Relaxed structures from a DFT study of the reaction O-InMe2* + H2O → O-InMe(OH)* + CH4 (co-reactant's ligand exchange; following O-H* + InMe3 → O-InMe2* + CH4; the grafted In is bonded to one O and one OH of the surface) on hydroxylated rutile SnO2(110), with 4.7 terminal OH and 4.7 bridging OH per nm²

They can include metastable forms and reference structures, such as a clean host or a free molecule. Learned potentials proposed many of the starting structures, and made any amorphous part.

A slab (CH27InO109Sn48), relaxed in r2SCAN+rVV10 with the first 90 atoms held:
186
Lattice="11.7086 0 0 4.0184 10.9974 0 0 0 32.5" pbc="T T F"
H 0.828 0.143 6.003
H 3.453 1.976 6.006
H 6.062 3.806 6
H 8.692 5.643 6.003
H 11.317 7.475 6.007
H 13.927 9.304 6.001
O 2.922 1.295 6.444
O 5.537 3.125 6.444
O 8.164 4.962 6.444
O 10.786 6.794 6.445
O 13.402 8.622 6.445
O 4.319 10.459 6.444
H 6.565 1.755 6.693
H 9.187 3.588 6.692
H 11.807 5.422 6.694
H 2.718 7.256 6.695
H 5.341 9.089 6.694
H 7.963 10.921 6.693
O 7.095 1.01 7.107
O 9.716 2.843 7.107
O 12.337 4.676 7.109
O 3.249 6.51 7.108
O 5.871 8.343 7.108
O 8.492 10.176 7.108
O 9.669 0.12 8.24
O 12.29 1.953 8.241
O 3.202 3.786 8.242
O 5.824 5.618 8.24
O 8.445 7.452 8.241
O 11.066 9.284 8.242
Sn 2.659 1.777 8.392
Sn 5.279 3.61 8.392
Sn 7.901 5.443 8.391
Sn 10.522 7.275 8.392
Sn 13.143 9.109 8.392
Sn 4.056 10.942 8.392
Sn 8.5 1.793 8.464
Sn 11.122 3.626 8.466
Sn 2.034 5.459 8.466
Sn 4.655 7.292 8.465
Sn 7.277 9.125 8.466
Sn 9.898 10.958 8.466
O 4.719 1.633 8.638
O 7.339 3.466 8.635
O 9.961 5.299 8.638
O 12.582 7.132 8.638
O 3.494 8.965 8.635
O 6.116 10.798 8.637
O 7.262 0.776 9.745
O 9.883 2.609 9.745
O 12.504 4.442 9.746
O 3.417 6.274 9.746
O 6.038 8.107 9.745
O 8.659 9.94 9.746
O 11.658 0.071 10.449
O 5.192 3.738 10.449
O 7.813 5.57 10.449
O 2.571 1.904 10.45
O 10.434 7.403 10.45
O 13.056 9.236 10.45
Sn 1.314 0.911 11.747
O 5.114 1.058 11.712
Sn 3.936 2.744 11.747
O 7.735 2.891 11.712
Sn 6.556 4.577 11.747
O 10.356 4.724 11.713
Sn 9.178 6.41 11.747
O 12.977 6.557 11.713
Sn 11.799 8.243 11.747
O 3.89 8.39 11.713
Sn 14.42 10.076 11.748
O 6.511 10.223 11.714
Sn 7.173 0.904 11.802
Sn 9.794 2.737 11.802
Sn 12.415 4.57 11.802
Sn 3.328 6.403 11.802
Sn 5.949 8.236 11.802
Sn 8.57 10.069 11.802
O 9.226 0.759 11.857
O 11.847 2.592 11.857
O 2.76 4.425 11.858
O 5.381 6.258 11.858
O 8.002 8.091 11.858
O 10.623 9.924 11.857
O 2.657 1.782 13.054
O 5.278 3.615 13.054
O 7.899 5.448 13.054
O 10.52 7.28 13.054
O 13.141 9.114 13.054
O 4.054 10.947 13.054
O 7.138 0.963 13.849
O 9.751 2.794 13.848
O 12.364 4.641 13.846
O 3.276 6.476 13.847
O 5.9 8.305 13.845
O 8.531 10.127 13.845
O 3.177 3.831 15.042
O 5.795 5.664 15.045
Sn 5.852 0.011 15.143
Sn 11.704 0.019 15.1
O 9.646 0.162 15.069
Sn 2.617 1.852 15.102
O 12.269 1.997 15.063
Sn 5.232 3.679 15.103
Sn 7.844 5.508 15.113
Sn 10.47 7.343 15.096
O 8.413 7.491 15.067
Sn 7.244 9.177 15.142
Sn 13.097 9.178 15.098
O 11.041 9.325 15.057
O 4.674 1.689 15.167
Sn 8.466 1.842 15.161
O 7.292 3.523 15.169
Sn 11.085 3.677 15.151
O 9.902 5.36 15.186
Sn 13.711 5.509 15.155
O 12.529 7.194 15.185
Sn 4.622 7.342 15.151
O 3.447 9.031 15.186
O 6.072 10.863 15.177
O 12.441 4.525 16.444
O 5.979 8.209 16.446
O 8.599 10.042 16.447
O 7.184 0.866 16.468
O 9.814 2.698 16.452
O 3.361 6.367 16.452
O 5.168 3.756 17.14
O 10.381 7.452 17.148
O 11.666 0.12 17.16
O 2.587 1.948 17.157
O 7.742 5.583 17.18
O 13.023 9.289 17.153
O 10.303 4.773 18.268
O 12.929 6.619 18.275
O 3.852 8.456 18.302
O 6.5 10.288 18.34
Sn 1.317 0.985 18.441
O 7.675 2.913 18.367
Sn 9.134 6.427 18.419
Sn 11.772 8.266 18.419
Sn 14.41 10.121 18.416
Sn 7.15 0.945 18.533
O 5.088 1.079 18.502
Sn 3.914 2.819 18.483
Sn 9.748 2.8 18.51
Sn 6.48 4.588 18.51
Sn 12.363 4.637 18.501
Sn 3.288 6.466 18.515
Sn 5.908 8.305 18.496
Sn 8.549 10.104 18.488
O 9.239 0.785 18.591
O 11.816 2.63 18.622
O 2.705 4.489 18.606
O 5.361 6.324 18.639
O 7.982 8.111 18.624
O 10.605 9.926 18.625
O 2.641 1.813 19.784
O 5.21 3.67 19.776
O 7.934 5.409 19.818
O 10.542 7.229 19.783
O 13.163 9.097 19.794
O 4.101 10.914 19.804
H 8.463 4.673 20.233
H 11.068 6.483 20.197
H 13.692 8.352 20.208
H 4.62 10.167 20.207
O 9.542 3.249 20.475
O 12.09 5.091 20.46
O 3.012 6.956 20.464
O 5.728 8.759 20.48
O 7.25 0.996 20.577
O 8.297 10.161 20.574
H 7.696 9.416 20.767
H 7.577 0.14 20.877
H 8.995 2.564 20.888
H 11.515 4.421 20.859
H 2.473 6.276 20.892
H 5.209 8.071 20.92
H 5.2 2.796 20.984
H 5.991 1.491 21.334
In 3.39 0.877 21.485
O 5.173 2.007 21.655
H 1.108 0.871 22.878
C 2.1 0.504 23.135
H 6.076 10.429 23.312
H 2.466 1.015 24.023

A slab (CH27InO109Sn48), relaxed in r2SCAN+rVV10 with the first 90 atoms held:
186
Lattice="11.7086 0 0 4.0184 10.9974 0 0 0 32.5" pbc="T T F"
H 0.828 0.143 6.003
H 3.453 1.976 6.006
H 6.062 3.806 6
H 8.692 5.643 6.003
H 11.317 7.475 6.007
H 13.927 9.304 6.001
O 2.922 1.295 6.444
O 5.537 3.125 6.444
O 8.164 4.962 6.444
O 10.786 6.794 6.445
O 13.402 8.622 6.445
O 4.319 10.459 6.444
H 6.565 1.755 6.693
H 9.187 3.588 6.692
H 11.807 5.422 6.694
H 2.718 7.256 6.695
H 5.341 9.089 6.694
H 7.963 10.921 6.693
O 7.095 1.01 7.107
O 9.716 2.843 7.107
O 12.337 4.676 7.109
O 3.249 6.51 7.108
O 5.871 8.343 7.108
O 8.492 10.176 7.108
O 9.669 0.12 8.24
O 12.29 1.953 8.241
O 3.202 3.786 8.242
O 5.824 5.618 8.24
O 8.445 7.452 8.241
O 11.066 9.284 8.242
Sn 2.659 1.777 8.392
Sn 5.279 3.61 8.392
Sn 7.901 5.443 8.391
Sn 10.522 7.275 8.392
Sn 13.143 9.109 8.392
Sn 4.056 10.942 8.392
Sn 8.5 1.793 8.464
Sn 11.122 3.626 8.466
Sn 2.034 5.459 8.466
Sn 4.655 7.292 8.465
Sn 7.277 9.125 8.466
Sn 9.898 10.958 8.466
O 4.719 1.633 8.638
O 7.339 3.466 8.635
O 9.961 5.299 8.638
O 12.582 7.132 8.638
O 3.494 8.965 8.635
O 6.116 10.798 8.637
O 7.262 0.776 9.745
O 9.883 2.609 9.745
O 12.504 4.442 9.746
O 3.417 6.274 9.746
O 6.038 8.107 9.745
O 8.659 9.94 9.746
O 11.658 0.071 10.449
O 5.192 3.738 10.449
O 7.813 5.57 10.449
O 2.571 1.904 10.45
O 10.434 7.403 10.45
O 13.056 9.236 10.45
Sn 1.314 0.911 11.747
O 5.114 1.058 11.712
Sn 3.936 2.744 11.747
O 7.735 2.891 11.712
Sn 6.556 4.577 11.747
O 10.356 4.724 11.713
Sn 9.178 6.41 11.747
O 12.977 6.557 11.713
Sn 11.799 8.243 11.747
O 3.89 8.39 11.713
Sn 14.42 10.076 11.748
O 6.511 10.223 11.714
Sn 7.173 0.904 11.802
Sn 9.794 2.737 11.802
Sn 12.415 4.57 11.802
Sn 3.328 6.403 11.802
Sn 5.949 8.236 11.802
Sn 8.57 10.069 11.802
O 9.226 0.759 11.857
O 11.847 2.592 11.857
O 2.76 4.425 11.858
O 5.381 6.258 11.858
O 8.002 8.091 11.858
O 10.623 9.924 11.857
O 2.657 1.782 13.054
O 5.278 3.615 13.054
O 7.899 5.448 13.054
O 10.52 7.28 13.054
O 13.141 9.114 13.054
O 4.054 10.947 13.054
O 7.128 0.975 13.845
O 9.743 2.808 13.847
O 12.367 4.642 13.845
O 3.289 6.464 13.849
O 5.905 8.289 13.849
O 8.529 10.126 13.844
O 9.639 0.165 15.047
O 12.265 1.998 15.044
Sn 5.848 0.012 15.135
Sn 11.699 0.014 15.1
Sn 2.606 1.844 15.103
Sn 5.227 3.676 15.105
O 3.175 3.825 15.062
Sn 7.852 5.512 15.098
Sn 13.712 5.513 15.149
O 5.795 5.657 15.07
Sn 10.478 7.349 15.098
O 8.421 7.495 15.058
Sn 7.239 9.17 15.144
Sn 13.103 9.184 15.113
O 11.046 9.331 15.065
O 4.665 1.69 15.18
Sn 8.466 1.844 15.156
O 7.285 3.527 15.186
Sn 11.09 3.677 15.153
O 9.911 5.364 15.185
O 12.536 7.2 15.187
Sn 4.625 7.343 15.163
O 3.448 9.023 15.167
O 6.072 10.854 15.165
O 9.82 2.694 16.446
O 12.451 4.533 16.442
O 8.593 10.037 16.44
O 7.176 0.869 16.453
O 3.357 6.368 16.455
O 5.983 8.208 16.469
O 11.65 0.097 17.131
O 2.537 1.908 17.159
O 5.143 3.743 17.17
O 7.768 5.624 17.151
O 10.405 7.473 17.152
O 13.064 9.301 17.179
O 7.679 2.946 18.288
O 10.306 4.783 18.264
O 12.939 6.617 18.283
O 5.047 1.079 18.415
Sn 6.521 4.605 18.426
Sn 9.162 6.438 18.418
Sn 11.796 8.291 18.425
O 3.88 8.445 18.361
O 6.497 10.256 18.448
Sn 1.254 0.954 18.47
Sn 7.131 0.97 18.51
Sn 3.866 2.77 18.454
Sn 9.755 2.794 18.505
Sn 12.37 4.642 18.5
Sn 3.287 6.47 18.512
Sn 5.921 8.276 18.538
Sn 8.548 10.099 18.472
Sn 14.438 10.149 18.501
O 9.181 0.8 18.61
O 11.816 2.667 18.588
O 2.737 4.47 18.637
O 5.355 6.262 18.609
O 8.01 8.11 18.621
O 10.614 9.955 18.642
O 11.707 0.047 19.762
O 2.632 1.795 19.789
O 5.294 3.565 19.816
O 7.929 5.402 19.786
O 10.557 7.248 19.789
O 13.17 9.074 19.819
H 5.823 2.836 20.233
H 8.46 4.659 20.196
H 11.086 6.506 20.204
H 13.695 8.34 20.239
O 6.947 1.424 20.487
O 9.503 3.275 20.458
O 12.104 5.097 20.46
O 3.054 6.887 20.48
O 5.903 8.294 20.575
O 8.447 10.203 20.577
H 8.955 2.594 20.875
H 11.527 4.429 20.86
H 2.498 6.208 20.888
H 5.22 7.674 20.873
H 8.183 9.318 20.872
H 6.664 0.646 20.983
H 4.793 10.798 21
H 5.716 9.589 21.321
In 3.229 0.751 21.478
O 5.528 10.535 21.683
H 4.459 2.762 22.747
C 4.182 1.767 23.087
H 5.074 1.219 23.383
H 3.499 1.841 23.93

A slab (CH27InO109Sn48), relaxed in r2SCAN+rVV10 with the first 90 atoms held:
186
Lattice="11.7086 0 0 4.0184 10.9974 0 0 0 32.5" pbc="T T F"
H 0.828 0.143 6.003
H 3.453 1.976 6.006
H 6.062 3.806 6
H 8.692 5.643 6.003
H 11.317 7.475 6.007
H 13.927 9.304 6.001
O 2.922 1.295 6.444
O 5.537 3.125 6.444
O 8.164 4.962 6.444
O 10.786 6.794 6.445
O 13.402 8.622 6.445
O 4.319 10.459 6.444
H 6.565 1.755 6.693
H 9.187 3.588 6.692
H 11.807 5.422 6.694
H 2.718 7.256 6.695
H 5.341 9.089 6.694
H 7.963 10.921 6.693
O 7.095 1.01 7.107
O 9.716 2.843 7.107
O 12.337 4.676 7.109
O 3.249 6.51 7.108
O 5.871 8.343 7.108
O 8.492 10.176 7.108
O 9.669 0.12 8.24
O 12.29 1.953 8.241
O 3.202 3.786 8.242
O 5.824 5.618 8.24
O 8.445 7.452 8.241
O 11.066 9.284 8.242
Sn 2.659 1.777 8.392
Sn 5.279 3.61 8.392
Sn 7.901 5.443 8.391
Sn 10.522 7.275 8.392
Sn 13.143 9.109 8.392
Sn 4.056 10.942 8.392
Sn 8.5 1.793 8.464
Sn 11.122 3.626 8.466
Sn 2.034 5.459 8.466
Sn 4.655 7.292 8.465
Sn 7.277 9.125 8.466
Sn 9.898 10.958 8.466
O 4.719 1.633 8.638
O 7.339 3.466 8.635
O 9.961 5.299 8.638
O 12.582 7.132 8.638
O 3.494 8.965 8.635
O 6.116 10.798 8.637
O 7.262 0.776 9.745
O 9.883 2.609 9.745
O 12.504 4.442 9.746
O 3.417 6.274 9.746
O 6.038 8.107 9.745
O 8.659 9.94 9.746
O 11.658 0.071 10.449
O 5.192 3.738 10.449
O 7.813 5.57 10.449
O 2.571 1.904 10.45
O 10.434 7.403 10.45
O 13.056 9.236 10.45
Sn 1.314 0.911 11.747
O 5.114 1.058 11.712
Sn 3.936 2.744 11.747
O 7.735 2.891 11.712
Sn 6.556 4.577 11.747
O 10.356 4.724 11.713
Sn 9.178 6.41 11.747
O 12.977 6.557 11.713
Sn 11.799 8.243 11.747
O 3.89 8.39 11.713
Sn 14.42 10.076 11.748
O 6.511 10.223 11.714
Sn 7.173 0.904 11.802
Sn 9.794 2.737 11.802
Sn 12.415 4.57 11.802
Sn 3.328 6.403 11.802
Sn 5.949 8.236 11.802
Sn 8.57 10.069 11.802
O 9.226 0.759 11.857
O 11.847 2.592 11.857
O 2.76 4.425 11.858
O 5.381 6.258 11.858
O 8.002 8.091 11.858
O 10.623 9.924 11.857
O 2.657 1.782 13.054
O 5.278 3.615 13.054
O 7.899 5.448 13.054
O 10.52 7.28 13.054
O 13.141 9.114 13.054
O 4.054 10.947 13.054
O 9.74 2.796 13.848
O 12.369 4.637 13.844
O 3.28 6.471 13.846
O 5.905 8.299 13.845
O 8.532 10.136 13.848
O 7.133 0.969 13.854
Sn 11.7 0.018 15.101
O 9.643 0.162 15.068
Sn 2.613 1.848 15.094
O 12.267 1.995 15.052
Sn 5.231 3.678 15.108
Sn 11.085 3.675 15.143
O 3.179 3.829 15.052
Sn 7.85 5.515 15.1
O 5.795 5.659 15.06
Sn 4.622 7.344 15.15
Sn 10.474 7.345 15.099
O 8.418 7.498 15.056
Sn 7.246 9.18 15.144
Sn 13.096 9.179 15.1
O 11.041 9.325 15.054
Sn 5.855 0.012 15.157
O 4.671 1.694 15.185
Sn 8.46 1.841 15.178
O 7.286 3.529 15.184
O 9.907 5.363 15.179
Sn 13.71 5.508 15.154
O 12.532 7.193 15.181
O 3.446 9.029 15.182
O 6.068 10.859 15.171
O 9.826 2.699 16.445
O 12.444 4.52 16.442
O 3.363 6.362 16.449
O 5.984 8.203 16.445
O 7.178 0.863 16.485
O 8.593 10.048 16.455
O 2.56 1.934 17.143
O 11.661 0.11 17.158
O 5.149 3.759 17.172
O 7.764 5.625 17.156
O 10.39 7.459 17.153
O 13.022 9.282 17.153
O 7.674 2.941 18.264
O 10.307 4.78 18.265
O 12.93 6.614 18.28
O 3.856 8.447 18.295
O 6.492 10.282 18.336
Sn 1.298 0.972 18.444
Sn 6.525 4.605 18.444
Sn 9.149 6.439 18.428
Sn 11.773 8.278 18.433
Sn 14.403 10.118 18.421
O 5.075 1.098 18.523
Sn 3.877 2.788 18.459
Sn 9.741 2.803 18.501
Sn 12.363 4.633 18.5
Sn 3.287 6.463 18.506
Sn 5.91 8.296 18.494
Sn 8.544 10.113 18.503
O 9.245 0.792 18.561
Sn 7.16 0.951 18.577
O 11.81 2.629 18.626
O 2.714 4.476 18.607
O 5.368 6.299 18.628
O 7.984 8.111 18.635
O 10.595 9.934 18.623
O 2.626 1.807 19.776
O 5.196 3.707 19.775
O 7.936 5.389 19.799
O 10.548 7.229 19.794
O 13.182 9.075 19.785
O 4.096 10.902 19.807
H 8.468 4.631 20.196
H 11.075 6.485 20.207
H 13.708 8.336 20.204
H 4.613 10.154 20.209
O 7.368 1.182 20.534
O 9.458 3.238 20.453
O 12.104 5.083 20.461
O 3.042 6.922 20.464
O 5.709 8.729 20.476
H 5.317 3.171 20.614
O 8.265 10.178 20.575
H 8.85 2.552 20.792
H 7.69 9.416 20.771
H 11.541 4.41 20.87
H 2.484 6.25 20.882
H 5.166 8.046 20.896
H 6.523 1.312 20.997
In 3.309 0.863 21.517
O 4.99 2.043 21.745
H 5.178 2.311 22.648
H 0.912 0.738 22.711
C 1.878 0.335 23.01
H 5.837 10.247 23.06
H 2.163 0.738 23.979

A slab (CH27InO109Sn48), relaxed in r2SCAN+rVV10 with the first 90 atoms held:
186
Lattice="11.7086 0 0 4.0184 10.9974 0 0 0 32.5" pbc="T T F"
H 0.828 0.143 6.003
H 3.453 1.976 6.006
H 6.062 3.806 6
H 8.692 5.643 6.003
H 11.317 7.475 6.007
H 13.927 9.304 6.001
O 2.922 1.295 6.444
O 5.537 3.125 6.444
O 8.164 4.962 6.444
O 10.786 6.794 6.445
O 13.402 8.622 6.445
O 4.319 10.459 6.444
H 6.565 1.755 6.693
H 9.187 3.588 6.692
H 11.807 5.422 6.694
H 2.718 7.256 6.695
H 5.341 9.089 6.694
H 7.963 10.921 6.693
O 7.095 1.01 7.107
O 9.716 2.843 7.107
O 12.337 4.676 7.109
O 3.249 6.51 7.108
O 5.871 8.343 7.108
O 8.492 10.176 7.108
O 9.669 0.12 8.24
O 12.29 1.953 8.241
O 3.202 3.786 8.242
O 5.824 5.618 8.24
O 8.445 7.452 8.241
O 11.066 9.284 8.242
Sn 2.659 1.777 8.392
Sn 5.279 3.61 8.392
Sn 7.901 5.443 8.391
Sn 10.522 7.275 8.392
Sn 13.143 9.109 8.392
Sn 4.056 10.942 8.392
Sn 8.5 1.793 8.464
Sn 11.122 3.626 8.466
Sn 2.034 5.459 8.466
Sn 4.655 7.292 8.465
Sn 7.277 9.125 8.466
Sn 9.898 10.958 8.466
O 4.719 1.633 8.638
O 7.339 3.466 8.635
O 9.961 5.299 8.638
O 12.582 7.132 8.638
O 3.494 8.965 8.635
O 6.116 10.798 8.637
O 7.262 0.776 9.745
O 9.883 2.609 9.745
O 12.504 4.442 9.746
O 3.417 6.274 9.746
O 6.038 8.107 9.745
O 8.659 9.94 9.746
O 11.658 0.071 10.449
O 5.192 3.738 10.449
O 7.813 5.57 10.449
O 2.571 1.904 10.45
O 10.434 7.403 10.45
O 13.056 9.236 10.45
Sn 1.314 0.911 11.747
O 5.114 1.058 11.712
Sn 3.936 2.744 11.747
O 7.735 2.891 11.712
Sn 6.556 4.577 11.747
O 10.356 4.724 11.713
Sn 9.178 6.41 11.747
O 12.977 6.557 11.713
Sn 11.799 8.243 11.747
O 3.89 8.39 11.713
Sn 14.42 10.076 11.748
O 6.511 10.223 11.714
Sn 7.173 0.904 11.802
Sn 9.794 2.737 11.802
Sn 12.415 4.57 11.802
Sn 3.328 6.403 11.802
Sn 5.949 8.236 11.802
Sn 8.57 10.069 11.802
O 9.226 0.759 11.857
O 11.847 2.592 11.857
O 2.76 4.425 11.858
O 5.381 6.258 11.858
O 8.002 8.091 11.858
O 10.623 9.924 11.857
O 2.657 1.782 13.054
O 5.278 3.615 13.054
O 7.899 5.448 13.054
O 10.52 7.28 13.054
O 13.141 9.114 13.054
O 4.054 10.947 13.054
O 7.138 0.963 13.849
O 9.751 2.794 13.848
O 12.364 4.641 13.846
O 3.276 6.476 13.847
O 5.9 8.304 13.845
O 8.531 10.127 13.845
O 3.177 3.831 15.042
O 5.795 5.664 15.045
Sn 5.852 0.011 15.143
Sn 11.704 0.019 15.1
O 9.646 0.162 15.069
Sn 2.617 1.853 15.102
O 12.269 1.998 15.063
Sn 5.232 3.679 15.103
Sn 7.844 5.508 15.113
Sn 10.47 7.343 15.096
O 8.413 7.491 15.068
Sn 7.244 9.177 15.142
Sn 13.097 9.178 15.098
O 11.041 9.325 15.057
O 4.674 1.689 15.167
Sn 8.466 1.842 15.161
O 7.291 3.523 15.169
Sn 11.085 3.677 15.151
O 9.902 5.36 15.186
Sn 13.711 5.509 15.155
O 12.529 7.194 15.185
Sn 4.622 7.342 15.151
O 3.447 9.031 15.186
O 6.072 10.863 15.176
O 12.441 4.526 16.444
O 5.979 8.209 16.446
O 8.599 10.042 16.447
O 7.184 0.866 16.468
O 9.814 2.698 16.452
O 3.362 6.367 16.452
O 5.168 3.755 17.14
O 10.381 7.452 17.148
O 11.667 0.119 17.16
O 2.588 1.947 17.157
O 7.742 5.582 17.18
O 13.023 9.288 17.153
O 10.303 4.773 18.268
O 12.93 6.619 18.275
O 3.852 8.455 18.303
O 6.5 10.288 18.34
Sn 1.317 0.985 18.44
O 7.676 2.913 18.367
Sn 9.134 6.427 18.419
Sn 11.773 8.266 18.418
Sn 14.41 10.121 18.416
Sn 7.15 0.944 18.533
O 5.088 1.079 18.502
Sn 3.914 2.818 18.485
Sn 9.748 2.799 18.509
Sn 6.48 4.587 18.51
Sn 12.363 4.637 18.501
Sn 3.288 6.465 18.515
Sn 5.908 8.304 18.496
Sn 8.549 10.103 18.488
O 9.24 0.785 18.591
O 11.816 2.63 18.618
O 2.705 4.488 18.606
O 5.361 6.324 18.639
O 7.982 8.11 18.624
O 10.606 9.925 18.625
O 2.641 1.812 19.786
O 5.21 3.67 19.776
O 7.935 5.409 19.818
O 10.542 7.229 19.783
O 13.164 9.096 19.794
O 4.101 10.914 19.804
H 8.463 4.673 20.233
H 11.068 6.483 20.197
H 13.692 8.351 20.208
H 4.62 10.168 20.207
O 9.544 3.247 20.475
O 12.091 5.089 20.46
O 3.011 6.955 20.464
O 5.729 8.759 20.481
O 7.25 0.995 20.577
O 8.298 10.159 20.573
H 7.697 9.414 20.766
H 7.576 0.137 20.877
H 8.998 2.562 20.888
H 11.515 4.42 20.859
H 2.47 6.275 20.891
H 5.211 8.07 20.921
H 5.199 2.795 20.988
H 5.992 1.49 21.333
In 3.389 0.874 21.485
O 5.173 2.004 21.655
H 1.137 0.893 22.934
C 2.124 0.492 23.153
H 6.074 10.413 23.299
H 2.528 0.964 24.046

A slab (CH27InO109Sn48), relaxed in r2SCAN+rVV10 with the first 90 atoms held:
186
Lattice="11.7086 0 0 4.0184 10.9974 0 0 0 32.5" pbc="T T F"
H 0.828 0.143 6.003
H 3.453 1.976 6.006
H 6.062 3.806 6
H 8.692 5.643 6.003
H 11.317 7.475 6.007
H 13.927 9.304 6.001
O 2.922 1.295 6.444
O 5.537 3.125 6.444
O 8.164 4.962 6.444
O 10.786 6.794 6.445
O 13.402 8.622 6.445
O 4.319 10.459 6.444
H 6.565 1.755 6.693
H 9.187 3.588 6.692
H 11.807 5.422 6.694
H 2.718 7.256 6.695
H 5.341 9.089 6.694
H 7.963 10.921 6.693
O 7.095 1.01 7.107
O 9.716 2.843 7.107
O 12.337 4.676 7.109
O 3.249 6.51 7.108
O 5.871 8.343 7.108
O 8.492 10.176 7.108
O 9.669 0.12 8.24
O 12.29 1.953 8.241
O 3.202 3.786 8.242
O 5.824 5.618 8.24
O 8.445 7.452 8.241
O 11.066 9.284 8.242
Sn 2.659 1.777 8.392
Sn 5.279 3.61 8.392
Sn 7.901 5.443 8.391
Sn 10.522 7.275 8.392
Sn 13.143 9.109 8.392
Sn 4.056 10.942 8.392
Sn 8.5 1.793 8.464
Sn 11.122 3.626 8.466
Sn 2.034 5.459 8.466
Sn 4.655 7.292 8.465
Sn 7.277 9.125 8.466
Sn 9.898 10.958 8.466
O 4.719 1.633 8.638
O 7.339 3.466 8.635
O 9.961 5.299 8.638
O 12.582 7.132 8.638
O 3.494 8.965 8.635
O 6.116 10.798 8.637
O 7.262 0.776 9.745
O 9.883 2.609 9.745
O 12.504 4.442 9.746
O 3.417 6.274 9.746
O 6.038 8.107 9.745
O 8.659 9.94 9.746
O 11.658 0.071 10.449
O 5.192 3.738 10.449
O 7.813 5.57 10.449
O 2.571 1.904 10.45
O 10.434 7.403 10.45
O 13.056 9.236 10.45
Sn 1.314 0.911 11.747
O 5.114 1.058 11.712
Sn 3.936 2.744 11.747
O 7.735 2.891 11.712
Sn 6.556 4.577 11.747
O 10.356 4.724 11.713
Sn 9.178 6.41 11.747
O 12.977 6.557 11.713
Sn 11.799 8.243 11.747
O 3.89 8.39 11.713
Sn 14.42 10.076 11.748
O 6.511 10.223 11.714
Sn 7.173 0.904 11.802
Sn 9.794 2.737 11.802
Sn 12.415 4.57 11.802
Sn 3.328 6.403 11.802
Sn 5.949 8.236 11.802
Sn 8.57 10.069 11.802
O 9.226 0.759 11.857
O 11.847 2.592 11.857
O 2.76 4.425 11.858
O 5.381 6.258 11.858
O 8.002 8.091 11.858
O 10.623 9.924 11.857
O 2.657 1.782 13.054
O 5.278 3.615 13.054
O 7.899 5.448 13.054
O 10.52 7.28 13.054
O 13.141 9.114 13.054
O 4.054 10.947 13.054
O 9.74 2.796 13.848
O 12.369 4.637 13.844
O 3.28 6.471 13.846
O 5.905 8.299 13.845
O 8.532 10.137 13.848
O 7.134 0.969 13.854
Sn 11.7 0.018 15.101
O 9.643 0.162 15.068
Sn 2.613 1.847 15.095
O 12.267 1.995 15.053
Sn 5.231 3.678 15.108
Sn 11.085 3.675 15.144
O 3.179 3.828 15.051
Sn 7.85 5.514 15.101
O 5.795 5.659 15.061
Sn 4.623 7.343 15.15
Sn 10.474 7.345 15.099
O 8.419 7.497 15.056
Sn 7.247 9.18 15.144
Sn 13.096 9.178 15.1
O 11.041 9.325 15.055
Sn 5.855 0.012 15.157
O 4.672 1.693 15.185
Sn 8.46 1.84 15.178
O 7.286 3.529 15.185
O 9.907 5.362 15.18
Sn 13.71 5.508 15.154
O 12.532 7.193 15.18
O 3.447 9.029 15.182
O 6.069 10.859 15.171
O 9.827 2.698 16.445
O 12.445 4.519 16.441
O 3.363 6.362 16.448
O 5.984 8.202 16.444
O 7.179 0.862 16.485
O 8.593 10.048 16.455
O 2.56 1.934 17.144
O 11.661 0.111 17.158
O 5.149 3.76 17.172
O 7.763 5.626 17.156
O 10.39 7.459 17.152
O 13.022 9.282 17.152
O 7.675 2.941 18.265
O 10.308 4.78 18.266
O 12.93 6.614 18.28
O 3.856 8.447 18.294
O 6.492 10.282 18.334
Sn 1.299 0.972 18.444
Sn 6.525 4.605 18.444
Sn 9.149 6.439 18.427
Sn 11.773 8.277 18.434
Sn 14.403 10.118 18.422
O 5.075 1.098 18.522
Sn 3.877 2.788 18.459
Sn 9.742 2.803 18.502
Sn 12.363 4.634 18.499
Sn 3.287 6.464 18.506
Sn 5.91 8.297 18.494
Sn 8.544 10.113 18.503
O 9.245 0.792 18.561
Sn 7.159 0.951 18.577
O 11.81 2.629 18.628
O 2.714 4.476 18.608
O 5.369 6.299 18.629
O 7.984 8.111 18.634
O 10.595 9.933 18.622
O 2.626 1.807 19.776
O 5.196 3.707 19.775
O 7.936 5.39 19.8
O 10.548 7.229 19.793
O 13.183 9.074 19.785
O 4.096 10.901 19.806
H 8.468 4.633 20.197
H 11.076 6.484 20.206
H 13.709 8.334 20.203
H 4.615 10.152 20.207
O 7.369 1.181 20.534
O 9.459 3.238 20.454
O 12.104 5.085 20.46
O 3.041 6.923 20.463
O 5.71 8.733 20.476
H 5.316 3.17 20.614
O 8.267 10.179 20.574
H 8.851 2.553 20.793
H 7.691 9.417 20.77
H 11.543 4.411 20.872
H 2.484 6.25 20.882
H 5.17 8.05 20.9
H 6.523 1.314 20.996
In 3.31 0.863 21.517
O 4.992 2.044 21.743
H 5.179 2.312 22.646
H 0.896 0.594 22.65
C 1.887 0.33 23.015
H 5.958 10.253 23.177
H 2.09 0.857 23.945
